Relaxed surfaces of Y2MoO6 (P2/c)

Miller indices refer to the conventional cell with roughly a = 7.6 Å, b = 5.3 Å, c = 11.4 Å, beta = 104.4°. A slab's termination, or an adsorbate's site, needn't be the most stable one. Unless it was free, the lattice is the bulk crystal's, which may come from another functional.

A (013) slab with H2O added as an adsorbate (H2Mo12O73Y24), relaxed in r2SCAN+U with the first 35 atoms held:
111
Lattice="7.5982 0 0 -2.8438 19.4119 0 0 0 24.3814" pbc="T T F"
O 2.366 14.385 6.537
O 2.98 0.471 6.561
O 1.641 10.414 6.923
O 0.89 17.092 6.983
O 6.477 1.525 7.115
O 0.273 3.867 7.055
O 6.299 7.075 7.239
O 5.055 17.077 7.214
O 4.258 9.57 7.32
O -0.802 13.61 7.312
O 2.768 7.389 7.356
O 4.922 3.675 7.488
Y 1.45 12.857 7.512
O 3.897 12.281 7.609
Y 3.041 16.071 7.595
Mo 0.934 18.829 7.726
Mo 2.603 9.202 7.798
Y -0.836 15.915 7.825
O 2.749 18.494 7.851
Y -2.705 19.142 7.913
Y 2.779 2.611 8.03
Mo 6.579 3.056 7.972
Y 0.659 6.165 7.95
Y 4.659 5.976 8.155
Y -1.286 9.014 8.223
Mo 5.375 12.851 8.295
O 2.484 4.763 8.513
O 0.782 8.35 8.55
O -1.202 11.323 8.538
O 4.795 14.668 8.557
O 0.941 1.724 8.684
O -0.453 18.201 8.823
O 4 0.93 8.883
O 1.437 14.933 8.9
O 6.629 5.036 8.963
O 4.88 7.867 9.538
O 2.67 9.843 9.534
O 1.186 12.514 9.811
O 6.272 2.589 9.858
O -0.659 15.575 10.028
O 3.496 16.618 10.093
O 4.793 18.973 10.138
O 1.332 6.209 10.204
O 5.136 12.751 10.207
O 2.892 2.93 10.298
O 4.232 5.282 10.316
O -0.818 9.285 10.533
Mo 2.49 4.8 10.56
Mo 1.152 14.511 10.658
Y 1.266 8.438 10.768
Y 4.95 14.999 10.835
O 1.891 18.535 10.758
Y 0.657 1.69 10.899
Y 3.023 11.697 10.919
Y 4.572 1.463 10.964
Y -0.689 11.454 11.003
Y -0.207 17.564 11.038
Y 6.34 4.729 11.101
O 2.847 14.035 11.125
Mo 3.584 18.047 11.211
O 0.831 3.875 11.34
Mo 5.118 8.374 11.32
O 3.374 7.889 11.575
O 4.717 10.242 11.556
O 2.449 0.405 11.662
O 6.272 6.951 11.67
O -0.056 13.583 11.747
O 1.239 15.937 11.786
O -2.196 16.988 11.842
O 1.333 10.575 12.025
O 6.4 0.658 12.068
O 4.921 3.323 12.34
O 2.724 5.298 12.343
O 0.953 8.138 12.903
O 3.597 12.245 13.015
O 3.305 17.654 12.973
O 5.205 14.378 13.054
O -0.924 11.362 13.24
O 1.198 1.841 13.328
O 6.815 4.797 13.331
O -0.05 17.901 13.314
O 5.152 8.416 13.365
Mo 2.214 0.311 13.57
Y 1.288 4.142 13.644
Y 2.952 7.173 13.72
Y -0.655 6.985 13.921
Mo 1.034 10.086 13.907
Y 4.776 10.553 13.91
Y -0.158 13.421 13.965
Y -2.013 16.663 14.04
Mo 4.992 3.953 14.075
Mo 3.798 13.771 14.148
O 1.977 14.07 14.055
O 3.696 0.881 14.248
O 2.698 9.487 14.343
Y 1.693 16.507 14.276
Y 6.133 0.299 14.359
O 4.824 5.773 14.507
O 3.338 3.59 14.558
O 1.31 6.081 14.623
O -2.049 18.966 14.557
O -0.318 15.488 14.667
O 1.101 11.601 14.796
O -0.11 9.163 14.945
O 3.829 15.526 14.852
O 5.948 2.74 14.955
O 2.358 18.194 15.338
O 4.587 12.793 15.37
H -1.18 9.827 15.976
O 5.497 10.165 16.152
H 5.552 10.925 16.739

A (013) slab with H2O added as an adsorbate (H2Mo12O73Y24), relaxed in r2SCAN+U with the first 35 atoms held:
111
Lattice="7.5982 0 0 -2.8438 19.4119 0 0 0 24.3814" pbc="T T F"
O 2.366 14.385 6.537
O 2.98 0.471 6.561
O 1.641 10.414 6.923
O 0.89 17.092 6.983
O 6.477 1.525 7.115
O 0.273 3.867 7.055
O 6.299 7.075 7.239
O 5.055 17.077 7.214
O 4.258 9.57 7.32
O -0.802 13.61 7.312
O 2.768 7.389 7.356
O 4.922 3.675 7.488
Y 1.45 12.857 7.512
O 3.897 12.281 7.609
Y 3.041 16.071 7.595
Mo 0.934 18.829 7.726
Mo 2.603 9.202 7.798
Y -0.836 15.915 7.825
O 2.749 18.494 7.851
Y -2.705 19.142 7.913
Y 2.779 2.611 8.03
Mo 6.579 3.056 7.972
Y 0.659 6.165 7.95
Y 4.659 5.976 8.155
Y -1.286 9.014 8.223
Mo 5.375 12.851 8.295
O 2.484 4.763 8.513
O 0.782 8.35 8.55
O -1.202 11.323 8.538
O 4.795 14.668 8.557
O 0.941 1.724 8.684
O -0.453 18.201 8.823
O 4 0.93 8.883
O 1.437 14.933 8.9
O 6.629 5.036 8.963
O 4.869 7.866 9.524
O 2.669 9.837 9.535
O 1.185 12.509 9.8
O 6.276 2.586 9.858
O -0.659 15.588 10.028
O 3.5 16.632 10.108
O 4.806 18.969 10.148
O 1.321 6.202 10.208
O 5.137 12.752 10.204
O 2.891 2.928 10.299
O 4.228 5.286 10.321
O -0.837 9.289 10.525
Mo 2.487 4.799 10.567
Mo 1.157 14.522 10.659
Y 1.25 8.435 10.771
Y 4.952 15.005 10.832
O 1.901 18.541 10.778
Y 0.67 1.685 10.906
Y 3.017 11.694 10.907
Y 4.583 1.466 10.969
Y -0.669 11.468 10.968
Y -0.206 17.575 11.042
Y 6.341 4.725 11.099
O 2.85 14.035 11.111
Mo 3.595 18.058 11.235
Mo 5.1 8.361 11.305
O 0.829 3.866 11.35
O 3.357 7.876 11.554
O 4.701 10.233 11.57
O 2.466 0.412 11.684
O 6.264 6.961 11.661
O -0.051 13.596 11.734
O 1.247 15.948 11.783
O -2.192 16.986 11.854
O 1.319 10.573 12.011
O 6.418 0.654 12.084
O 4.918 3.329 12.332
O 2.713 5.296 12.349
O 0.953 8.131 12.909
O 3.593 12.225 12.988
O 5.199 14.363 13.044
O 3.313 17.645 13
O -0.937 11.412 13.19
O 6.803 4.83 13.314
O -0.038 17.892 13.317
O 1.21 1.831 13.355
O 5.104 8.401 13.355
Mo 2.223 0.302 13.593
Y 1.266 4.149 13.657
Y 2.926 7.188 13.718
Y 4.808 10.545 13.843
Y -0.672 7.002 13.921
Mo 1.002 10.102 13.898
Y -0.143 13.407 13.963
O 2.003 14.066 14.022
Y -2.009 16.645 14.046
Mo 4.971 3.981 14.065
Mo 3.821 13.734 14.147
O 3.698 0.856 14.308
Y 1.694 16.464 14.255
Y 6.151 0.286 14.417
O 2.666 9.487 14.379
O 4.808 5.795 14.508
O -2.041 18.936 14.549
O 3.321 3.598 14.557
O 1.287 6.091 14.636
O -0.31 15.472 14.656
O -0.282 9.29 14.825
O 1.117 11.629 14.767
O 3.865 15.463 14.893
O 5.946 2.807 14.956
O 4.63 12.673 15.303
O 2.338 18.109 15.388
H 2.799 19.108 16.696
O 6.226 0.503 16.813
H 5.7 1.217 17.185

A (013) slab with H2O added as an adsorbate (H2Mo12O73Y24), relaxed in r2SCAN+U with the first 35 atoms held:
111
Lattice="7.5982 0 0 -2.8438 19.4119 0 0 0 24.3814" pbc="T T F"
O 2.366 14.385 6.537
O 2.98 0.471 6.561
O 1.641 10.414 6.923
O 0.89 17.092 6.983
O 6.477 1.525 7.115
O 0.273 3.867 7.055
O 6.299 7.075 7.239
O 5.055 17.077 7.214
O 4.258 9.57 7.32
O -0.802 13.61 7.312
O 2.768 7.389 7.356
O 4.922 3.675 7.488
Y 1.45 12.857 7.512
O 3.897 12.281 7.609
Y 3.041 16.071 7.595
Mo 0.934 18.829 7.726
Mo 2.603 9.202 7.798
Y -0.836 15.915 7.825
O 2.749 18.494 7.851
Y -2.705 19.142 7.913
Y 2.779 2.611 8.03
Mo 6.579 3.056 7.972
Y 0.659 6.165 7.95
Y 4.659 5.976 8.155
Y -1.286 9.014 8.223
Mo 5.375 12.851 8.295
O 2.484 4.763 8.513
O 0.782 8.35 8.55
O -1.202 11.323 8.538
O 4.795 14.668 8.557
O 0.941 1.724 8.684
O -0.453 18.201 8.823
O 4 0.93 8.883
O 1.437 14.933 8.9
O 6.629 5.036 8.963
O 4.872 7.873 9.529
O 2.664 9.844 9.537
O 6.268 2.607 9.85
O 1.179 12.523 9.811
O -0.656 15.585 10.03
O 3.482 16.594 10.106
O 4.804 18.909 10.104
O 1.322 6.207 10.211
O 5.122 12.742 10.207
O 2.902 2.946 10.303
O 4.232 5.31 10.324
O -0.838 9.291 10.535
Mo 2.498 4.802 10.562
Mo 1.139 14.533 10.657
Y 1.252 8.432 10.77
Y 4.955 14.989 10.829
O 1.902 18.52 10.779
Y 0.676 1.677 10.882
Y 3.007 11.702 10.916
Y -0.684 11.47 10.978
Y -0.246 17.624 11.048
Y 4.486 1.426 11.081
Y 6.367 4.718 11.081
O 2.833 14.049 11.13
Mo 3.596 18.039 11.199
Mo 5.105 8.357 11.308
O 0.846 3.874 11.357
O 2.361 0.38 11.609
O 3.361 7.884 11.556
O 4.695 10.234 11.585
O 6.265 6.959 11.673
O -0.074 13.604 11.728
O 1.22 15.961 11.806
O -2.228 16.962 11.849
O 6.495 0.664 11.973
O 1.307 10.578 12.024
O 4.931 3.396 12.316
O 2.727 5.296 12.359
O 0.965 8.125 12.915
O 3.569 12.231 13.012
O 3.276 17.715 13.004
O 5.197 14.357 13.057
O -0.967 11.441 13.199
O 1.206 1.829 13.312
O 6.832 4.813 13.337
O 4.093 0.904 13.412
O 5.103 8.392 13.372
O -0.039 17.936 13.357
Mo 2.323 0.382 13.647
Y 1.301 4.138 13.653
Y 2.933 7.18 13.713
Y 4.802 10.537 13.843
Y -0.653 6.993 13.923
Mo 1.012 10.109 13.908
Y -0.169 13.427 13.954
O 1.966 14.102 13.987
Y -2.026 16.705 14.027
Y 6.257 0.445 14.134
Mo 5.013 3.957 14.055
Mo 3.794 13.765 14.132
Y 1.652 16.458 14.138
O 2.666 9.491 14.397
O -2.116 18.923 14.385
O 4.822 5.752 14.515
O 3.372 3.531 14.579
O 1.306 6.081 14.643
O -0.301 15.512 14.635
O -0.279 9.295 14.823
O 1.106 11.644 14.759
O 3.797 15.537 14.832
O 6.003 2.721 14.9
O 4.576 12.755 15.337
O 2.264 18.313 15.378
O 2.665 0.845 15.49
H 3.284 1.589 15.539
H 1.58 18.705 15.935
